Relaxed crystal structures

Ti6PtZn (Pm-3), relaxed in r2SCAN:
{"group": "Pm-3", "cell": {"a": 5.038}, "sites": [["Ti", "6f", 0.2507, 0, 0.5], ["Pt", "1a", 0, 0, 0], ["Zn", "1b", 0.5, 0.5, 0.5]]}
